Relaxed structures from a DFT study of Hf(NH)F3 adsorbed on Hf/N-terminated HfN(100)

They can include metastable forms and reference structures, such as a clean host or a free molecule. Learned potentials proposed many of the starting structures, and made any amorphous part.

A slab (F3HHf41N41), relaxed in rev-vdW-DF2 with the first 40 atoms held:
86
Lattice="10.1277 0 0 0 10.1277 0 0 0 25" pbc="T T F"
N 0.01 0 6
Hf 5.074 0 6
N 3.048 1.013 6
Hf 8.112 1.013 6
Hf 1.023 2.026 6
N 6.087 2.026 6
Hf 4.061 3.038 6
N 9.125 3.038 6
N 2.035 4.051 6
Hf 7.099 4.051 6
Hf 0.01 5.064 6
N 5.074 5.064 6
Hf 3.048 6.077 6
N 8.112 6.077 6
N 1.023 7.089 6
Hf 6.087 7.089 6
N 4.061 8.102 6
Hf 9.125 8.102 6
Hf 2.035 9.115 6
N 7.099 9.115 6
Hf 0.01 0 8.265
N 5.074 0 8.265
Hf 3.048 1.013 8.265
N 8.112 1.013 8.265
N 1.023 2.026 8.265
Hf 6.087 2.026 8.265
N 4.061 3.038 8.265
Hf 9.125 3.038 8.265
Hf 2.035 4.051 8.265
N 7.099 4.051 8.265
N 0.01 5.064 8.265
Hf 5.074 5.064 8.265
N 3.048 6.077 8.265
Hf 8.112 6.077 8.265
Hf 1.023 7.089 8.265
N 6.087 7.089 8.265
Hf 4.061 8.102 8.265
N 9.125 8.102 8.265
N 2.035 9.115 8.265
Hf 7.099 9.115 8.265
Hf 8.127 0.983 10.523
Hf 1.008 2.007 10.528
Hf 4.061 3.04 10.506
Hf 7.112 4.064 10.527
Hf 0.002 5.093 10.525
Hf 3.037 6.088 10.525
Hf 6.118 7.096 10.524
Hf 2.001 9.111 10.524
Hf 5.086 10.118 10.525
N 0.01 0.003 10.575
N 3.049 1.01 10.557
N 6.093 2.026 10.556
N 9.126 3.04 10.554
N 2.03 4.048 10.553
N 5.074 5.069 10.553
N 8.116 6.079 10.567
N 1.026 7.09 10.557
N 4.06 8.104 10.553
Hf 9.131 8.111 10.619
N 7.099 9.116 10.557
Hf 3.075 1.013 12.7
Hf 6.087 2.049 12.696
Hf 9.123 3.045 12.694
Hf 2.035 4.034 12.695
Hf 5.056 5.067 12.697
Hf 4.065 8.102 12.689
N 5.057 0.015 12.843
N 8.096 1.03 12.783
N 4.061 3.042 12.837
N 7.087 4.036 12.846
N 0.016 5.054 12.803
Hf 8.072 5.995 12.817
N 3.068 6.066 12.843
Hf 1.109 7.042 12.793
N 6.079 7.08 12.802
N 2.058 9.117 12.783
Hf 7.01 9.155 12.793
Hf 0.058 0.096 12.908
N 1.042 2.051 12.854
N 9.13 8.112 12.915
F 8.201 6.249 14.993
F 0.8 7.062 14.987
Hf 9.168 8.188 14.954
F 7.209 8.915 14.986
N 10.04 9.942 15.075
H 0.286 0.576 15.642

A slab (F3HHf41N41), relaxed in rev-vdW-DF2 with the first 40 atoms held:
86
Lattice="10.1277 0 0 0 10.1277 0 0 0 25" pbc="T T F"
N 0.01 0 6
Hf 5.074 0 6
N 3.048 1.013 6
Hf 8.112 1.013 6
Hf 1.023 2.026 6
N 6.087 2.026 6
Hf 4.061 3.038 6
N 9.125 3.038 6
N 2.035 4.051 6
Hf 7.099 4.051 6
Hf 0.01 5.064 6
N 5.074 5.064 6
Hf 3.048 6.077 6
N 8.112 6.077 6
N 1.023 7.089 6
Hf 6.087 7.089 6
N 4.061 8.102 6
Hf 9.125 8.102 6
Hf 2.035 9.115 6
N 7.099 9.115 6
Hf 0.01 0 8.265
N 5.074 0 8.265
Hf 3.048 1.013 8.265
N 8.112 1.013 8.265
N 1.023 2.026 8.265
Hf 6.087 2.026 8.265
N 4.061 3.038 8.265
Hf 9.125 3.038 8.265
Hf 2.035 4.051 8.265
N 7.099 4.051 8.265
N 0.01 5.064 8.265
Hf 5.074 5.064 8.265
N 3.048 6.077 8.265
Hf 8.112 6.077 8.265
Hf 1.023 7.089 8.265
N 6.087 7.089 8.265
Hf 4.061 8.102 8.265
N 9.125 8.102 8.265
N 2.035 9.115 8.265
Hf 7.099 9.115 8.265
Hf 8.123 1.001 10.525
Hf 1.035 1.994 10.518
Hf 4.044 3.01 10.523
Hf 7.097 4.05 10.514
Hf 0.013 5.066 10.522
Hf 3.046 6.094 10.522
Hf 6.073 7.094 10.523
Hf 9.145 8.108 10.52
Hf 5.04 10.119 10.517
N 3.051 1.02 10.559
N 6.084 2.016 10.557
N 9.129 3.034 10.558
N 2.034 4.044 10.562
N 5.069 5.052 10.554
N 8.11 6.08 10.553
N 1.029 7.098 10.573
N 4.058 8.101 10.568
Hf 2.044 9.128 10.618
N 7.093 9.114 10.553
N 0.011 10.122 10.571
Hf 6.103 2.023 12.699
Hf 9.118 3.05 12.7
Hf 2.03 4.05 12.703
Hf 5.073 5.047 12.697
Hf 8.096 6.068 12.704
Hf 7.101 9.104 12.691
Hf 10.069 0.018 12.807
N 8.096 1.013 12.841
N 1.002 2.034 12.778
N 4.071 3.05 12.822
N 7.093 4.045 12.846
N 3.049 6.048 12.81
Hf 0.989 7.022 12.755
N 6.097 7.076 12.843
Hf 4.116 8.056 12.805
N 9.108 8.083 12.805
N 5.093 10.119 12.776
Hf 3.067 1.046 12.942
N 0.002 5.049 12.851
N 2.035 9.114 12.933
N 2.957 0.828 15.021
F 3.838 8.081 14.956
F 0.128 9.933 14.957
Hf 2.07 9.18 15.193
H 3.245 1.422 15.801
F 1.768 8.574 17.001
